Relaxed structures from a DFT study of SiBr2N(CH3)2 adsorbed on Si-terminated ZrSi2(021) (axes c < a < b)

They can include metastable forms and reference structures, such as a clean host or a free molecule. Learned potentials proposed many of the starting structures, and made any amorphous part.

A slab (Br2C2H6NSi37Zr18), relaxed in rev-vdW-DF2 with the first 30 atoms held:
66
Lattice="9.9472 0 0 -3.7619 9.2084 0 0 0 27.5" pbc="T T F"
Si 2.498 0.55 6
Si 4.559 3.619 6
Si 6.621 6.689 6
Si 7.399 1.712 6.352
Si -0.487 4.781 6.352
Si 1.575 7.851 6.352
Zr 9.669 0.187 7.045
Zr 1.783 3.256 7.045
Zr 3.845 6.326 7.045
Zr 4.782 1.242 7.301
Zr 6.844 4.311 7.301
Zr -1.041 7.381 7.301
Si -0.833 2.787 7.993
Si 1.229 5.856 7.993
Si 3.291 8.926 7.993
Si 2.007 0.879 8.345
Si 4.068 3.949 8.345
Si 6.13 7.018 8.345
Si 5.917 2.707 9.291
Si -1.969 5.777 9.291
Si 0.093 8.846 9.291
Si 8.756 0.8 9.642
Si 0.871 3.869 9.642
Si 2.932 6.939 9.642
Zr 3.141 2.345 10.335
Zr 5.202 5.414 10.335
Zr -2.683 8.484 10.335
Zr 6.14 0.33 10.591
Zr 8.202 3.4 10.591
Zr 0.316 6.469 10.591
Si 0.513 1.889 11.259
Si 2.561 4.949 11.258
Si 4.632 8.026 11.274
Si 5.398 3.048 11.656
Si -2.462 6.125 11.661
Si -0.432 9.187 11.677
Si 7.227 1.82 12.578
Si -0.656 4.901 12.593
Si 1.401 7.971 12.591
Si 2.25 2.966 12.942
Si 4.272 5.959 12.993
Si -3.529 9.117 13.027
Zr 4.553 1.403 13.649
Zr 6.635 4.431 13.627
Zr -1.234 7.527 13.728
Zr -0.391 2.489 13.848
Zr 3.73 8.638 13.809
Zr 1.665 5.563 13.867
Si 5.983 7.067 14.286
Si 1.875 1.116 14.513
Si 3.842 4.024 14.524
Si 7.027 1.949 14.913
Si -0.863 4.999 14.933
Si 1.251 8.115 14.932
Si 5.882 7.338 16.584
Br -1.818 7.904 16.895
H 0.047 0.923 17.141
N 4.901 8.496 17.389
H 8.331 1.358 17.59
Br 5.623 5.317 17.579
H 3.307 7.141 17.739
C 9.135 0.621 17.756
H 2.882 8.866 17.855
C 3.666 8.121 18.077
H 9.43 0.659 18.822
H 3.815 8.083 19.172

A slab (Br2C2H6NSi37Zr18), relaxed in rev-vdW-DF2 with the first 30 atoms held:
66
Lattice="9.9472 0 0 -3.7619 9.2084 0 0 0 27.5" pbc="T T F"
Si 2.498 0.55 6
Si 4.559 3.619 6
Si 6.621 6.689 6
Si 7.399 1.712 6.352
Si -0.487 4.781 6.352
Si 1.575 7.851 6.352
Zr 9.669 0.187 7.045
Zr 1.783 3.256 7.045
Zr 3.845 6.326 7.045
Zr 4.782 1.242 7.301
Zr 6.844 4.311 7.301
Zr -1.041 7.381 7.301
Si -0.833 2.787 7.993
Si 1.229 5.856 7.993
Si 3.291 8.926 7.993
Si 2.007 0.879 8.345
Si 4.068 3.949 8.345
Si 6.13 7.018 8.345
Si 5.917 2.707 9.291
Si -1.969 5.777 9.291
Si 0.093 8.846 9.291
Si 8.756 0.8 9.642
Si 0.871 3.869 9.642
Si 2.932 6.939 9.642
Zr 3.141 2.345 10.335
Zr 5.202 5.414 10.335
Zr -2.683 8.484 10.335
Zr 6.14 0.33 10.591
Zr 8.202 3.4 10.591
Zr 0.316 6.469 10.591
Si 0.505 1.885 11.291
Si 2.584 4.949 11.271
Si 4.629 8.02 11.27
Si 5.433 3.044 11.648
Si -2.475 6.111 11.649
Si -0.42 9.185 11.651
Si 7.261 1.824 12.596
Si -0.652 4.878 12.596
Si 1.413 7.969 12.574
Si 2.235 2.937 13.011
Si -3.595 9.059 12.965
Si 4.35 6.033 13.078
Zr 4.585 1.362 13.616
Zr 6.656 4.454 13.647
Zr -1.26 7.527 13.614
Zr 1.659 5.573 13.805
Zr -0.36 2.493 13.935
Zr 3.731 8.633 13.852
Si 1.893 0.902 14.342
Si 3.941 3.991 14.506
Si 5.983 7.196 14.542
Si 7.03 1.957 14.933
Si -0.899 5.101 14.926
Si 1.211 8.084 14.917
Si 1.856 4.649 16.32
N 3.659 4.004 16.496
H 4.293 6.042 16.637
H 3.399 1.899 16.724
Br 0.608 2.661 16.808
H 5.583 4.823 16.871
H 5.027 2.519 17.142
C 4.528 5.064 17.083
C 3.946 2.726 17.195
H 3.64 2.813 18.25
H 4.367 5.113 18.169
Br 1.491 5.729 18.31

A slab (Br2C2H6NSi37Zr18), relaxed in rev-vdW-DF2 with the first 30 atoms held:
66
Lattice="9.9472 0 0 -3.7619 9.2084 0 0 0 27.5" pbc="T T F"
Si 2.498 0.55 6
Si 4.559 3.619 6
Si 6.621 6.689 6
Si 7.399 1.712 6.352
Si -0.487 4.781 6.352
Si 1.575 7.851 6.352
Zr 9.669 0.187 7.045
Zr 1.783 3.256 7.045
Zr 3.845 6.326 7.045
Zr 4.782 1.242 7.301
Zr 6.844 4.311 7.301
Zr -1.041 7.381 7.301
Si -0.833 2.787 7.993
Si 1.229 5.856 7.993
Si 3.291 8.926 7.993
Si 2.007 0.879 8.345
Si 4.068 3.949 8.345
Si 6.13 7.018 8.345
Si 5.917 2.707 9.291
Si -1.969 5.777 9.291
Si 0.093 8.846 9.291
Si 8.756 0.8 9.642
Si 0.871 3.869 9.642
Si 2.932 6.939 9.642
Zr 3.141 2.345 10.335
Zr 5.202 5.414 10.335
Zr -2.683 8.484 10.335
Zr 6.14 0.33 10.591
Zr 8.202 3.4 10.591
Zr 0.316 6.469 10.591
Si 0.514 1.895 11.265
Si 2.569 4.951 11.271
Si 4.63 8.026 11.311
Si -2.468 6.103 11.639
Si 5.405 3.046 11.662
Si -0.406 9.199 11.65
Si 7.236 1.806 12.587
Si -0.651 4.887 12.585
Si 1.428 7.964 12.58
Si 2.261 2.93 12.983
Si 4.298 5.97 13.045
Si -3.547 9.116 13.004
Zr 6.637 4.433 13.635
Zr -1.23 7.525 13.584
Zr 4.566 1.389 13.651
Zr -0.388 2.492 13.861
Zr 1.666 5.552 13.857
Zr 3.718 8.627 13.924
Si 6.076 7.111 14.337
Si 1.847 1.024 14.524
Si 3.84 4.02 14.551
Si 7.034 1.977 14.92
Si -0.864 5.04 14.92
Si 1.156 8.085 14.904
Si 6.001 7.328 16.65
Br 3.901 8.202 17.014
Br 6.026 5.186 17.436
H -0.748 8.323 17.47
H 1.483 1.068 17.556
N -2.862 8.243 17.605
H -0.271 0.799 17.688
H -1.425 6.684 17.665
C 0.708 0.424 18.008
C -1.541 7.734 17.965
H 0.777 0.508 19.107
H -1.396 7.801 19.058

A slab (Br2C2H6NSi37Zr18), relaxed in rev-vdW-DF2 with the first 30 atoms held:
66
Lattice="9.9472 0 0 -3.7619 9.2084 0 0 0 27.5" pbc="T T F"
Si 2.498 0.55 6
Si 4.559 3.619 6
Si 6.621 6.689 6
Si 7.399 1.712 6.352
Si -0.487 4.781 6.352
Si 1.575 7.851 6.352
Zr 9.669 0.187 7.045
Zr 1.783 3.256 7.045
Zr 3.845 6.326 7.045
Zr 4.782 1.242 7.301
Zr 6.844 4.311 7.301
Zr -1.041 7.381 7.301
Si -0.833 2.787 7.993
Si 1.229 5.856 7.993
Si 3.291 8.926 7.993
Si 2.007 0.879 8.345
Si 4.068 3.949 8.345
Si 6.13 7.018 8.345
Si 5.917 2.707 9.291
Si -1.969 5.777 9.291
Si 0.093 8.846 9.291
Si 8.756 0.8 9.642
Si 0.871 3.869 9.642
Si 2.932 6.939 9.642
Zr 3.141 2.345 10.335
Zr 5.202 5.414 10.335
Zr -2.683 8.484 10.335
Zr 6.14 0.33 10.591
Zr 8.202 3.4 10.591
Zr 0.316 6.469 10.591
Si 0.512 1.888 11.271
Si 2.564 4.946 11.265
Si 4.629 8.026 11.311
Si -2.46 6.116 11.639
Si 5.401 3.036 11.65
Si -0.414 9.192 11.662
Si 7.238 1.805 12.58
Si -0.647 4.893 12.585
Si 1.426 7.966 12.587
Si 2.267 2.937 12.984
Si 4.29 5.975 13.004
Si -3.54 9.111 13.045
Zr 6.64 4.432 13.584
Zr -1.232 7.527 13.635
Zr 4.564 1.387 13.65
Zr -0.386 2.497 13.857
Zr 1.67 5.556 13.861
Zr 3.729 8.643 13.924
Si 6.024 7.033 14.338
Si 3.874 4.042 14.525
Si 1.854 1.062 14.551
Si 7.023 2.012 14.903
Si -0.869 5.033 14.919
Si 1.192 8.088 14.92
Si 5.784 7.018 16.65
Br 4.194 8.644 17.012
Br -2.168 7.789 17.447
H 6.022 3.671 17.46
H 3.649 4.384 17.562
H 7.306 4.898 17.638
N 5.33 5.67 17.599
H 3.261 6.116 17.7
C 6.289 4.626 17.95
C 3.97 5.341 18.012
H 6.292 4.467 19.044
H 3.925 5.244 19.112

A slab (Br2C2H6NSi37Zr18), relaxed in rev-vdW-DF2 with the first 30 atoms held:
66
Lattice="9.9472 0 0 -3.7619 9.2084 0 0 0 27.5" pbc="T T F"
Si 2.498 0.55 6
Si 4.559 3.619 6
Si 6.621 6.689 6
Si 7.399 1.712 6.352
Si -0.487 4.781 6.352
Si 1.575 7.851 6.352
Zr 9.669 0.187 7.045
Zr 1.783 3.256 7.045
Zr 3.845 6.326 7.045
Zr 4.782 1.242 7.301
Zr 6.844 4.311 7.301
Zr -1.041 7.381 7.301
Si -0.833 2.787 7.993
Si 1.229 5.856 7.993
Si 3.291 8.926 7.993
Si 2.007 0.879 8.345
Si 4.068 3.949 8.345
Si 6.13 7.018 8.345
Si 5.917 2.707 9.291
Si -1.969 5.777 9.291
Si 0.093 8.846 9.291
Si 8.756 0.8 9.642
Si 0.871 3.869 9.642
Si 2.932 6.939 9.642
Zr 3.141 2.345 10.335
Zr 5.202 5.414 10.335
Zr -2.683 8.484 10.335
Zr 6.14 0.33 10.591
Zr 8.202 3.4 10.591
Zr 0.316 6.469 10.591
Si 0.515 1.898 11.269
Si 2.554 4.949 11.296
Si 4.633 8.035 11.267
Si 5.438 3.012 11.63
Si -0.391 9.184 11.648
Si -2.443 6.11 11.651
Si 7.255 1.779 12.588
Si -0.603 4.879 12.579
Si 1.45 7.931 12.569
Si 4.258 5.983 12.949
Si -3.523 9.155 12.988
Si 2.228 2.906 13.052
Zr 4.582 1.363 13.639
Zr 6.678 4.409 13.58
Zr -1.205 7.536 13.628
Zr -0.398 2.483 13.857
Zr 3.757 8.583 13.854
Zr 1.656 5.563 13.951
Si 6.124 7.035 14.124
Si 4.063 4.033 14.395
Si 1.833 0.97 14.571
Si 7.03 1.931 14.935
Si -0.897 5.018 14.906
Si 1.195 8.137 14.888
Si 3.787 5.148 16.405
H 1.989 3.091 16.474
Br 4.478 7.427 16.572
N 2.048 5.218 16.737
H 0.49 3.823 17.082
C 1.588 3.866 17.146
H 1.81 7.22 17.42
H 0.386 6.167 17.616
C 1.485 6.205 17.677
H 1.905 3.642 18.18
Br 4.898 4.318 18.206
H 1.792 5.978 18.714
